Relaxed structures: Fm-3m KH(100) on Fd-3m Si(100)

1 cell of KH(100) on 1 of Si(100), with [01-1] along [011]; the film is strained by −3.4% and −3.4% in the plane and +0.6% along its normal. The learned potential PET-MAD placed the film on the substrate, for up to three pairs of terminations. DFT then relaxed up to 6 Å on each side of the interface, with the rest of the substrate held and the rest of the film rigid, and the same atoms of each slab alone.

The interface (9 H, 7 K and 17 Si atoms), relaxed in r2SCAN+rVV10:
33
Lattice="3.8403 0 0 0 3.8403 0 0 0 56" pbc="T T F"
H 1.923 1.659 7.076
H 1.915 3.691 8.226
Si 1.92 2.223 8.45
Si 3.839 1.895 9.741
Si 0 3.818 11.097
Si 1.92 0.002 12.453
Si 1.92 1.92 13.808
Si 0 1.92 15.166
Si 0 0 16.523
Si 1.92 0 17.881
Si 1.92 1.92 19.239
Si 0 1.92 20.597
Si 0 0 21.954
Si 1.92 0 23.312
Si 1.92 1.92 24.67
Si 3.837 1.918 26.037
Si 3.793 3.838 27.405
Si 1.863 3.837 28.781
Si 2.571 1.917 29.945
H 1.92 1.916 31.476
K 0.228 3.837 31.761
K 2.006 1.914 34.707
H 0.079 3.834 34.691
H 1.995 1.91 37.538
K 0.074 3.83 37.538
K 1.995 1.91 40.367
H 0.074 3.83 40.367
H 1.995 1.91 43.196
K 0.074 3.83 43.196
K 1.999 1.915 46.008
H 0.077 3.838 46.007
H 1.987 1.911 48.796
K 0.073 3.831 48.855

The strained slab of Fm-3m KH(100) alone (7 H and 7 K atoms), relaxed in r2SCAN+rVV10:
14
Lattice="3.8403 0 0 0 3.8403 0 0 0 30.24" pbc="T T F"
K 0.078 0.002 6.631
H 1.999 1.921 6.69
H 0.068 0.002 9.484
K 1.99 1.922 9.488
H 1.985 1.916 12.292
K 0.065 3.836 12.292
K 1.985 1.916 15.121
H 0.065 3.836 15.121
H 1.985 1.916 17.95
K 0.065 3.836 17.95
H 0.068 0.004 20.761
K 1.99 1.921 20.762
H 1.978 1.917 23.55
K 0.064 3.837 23.609
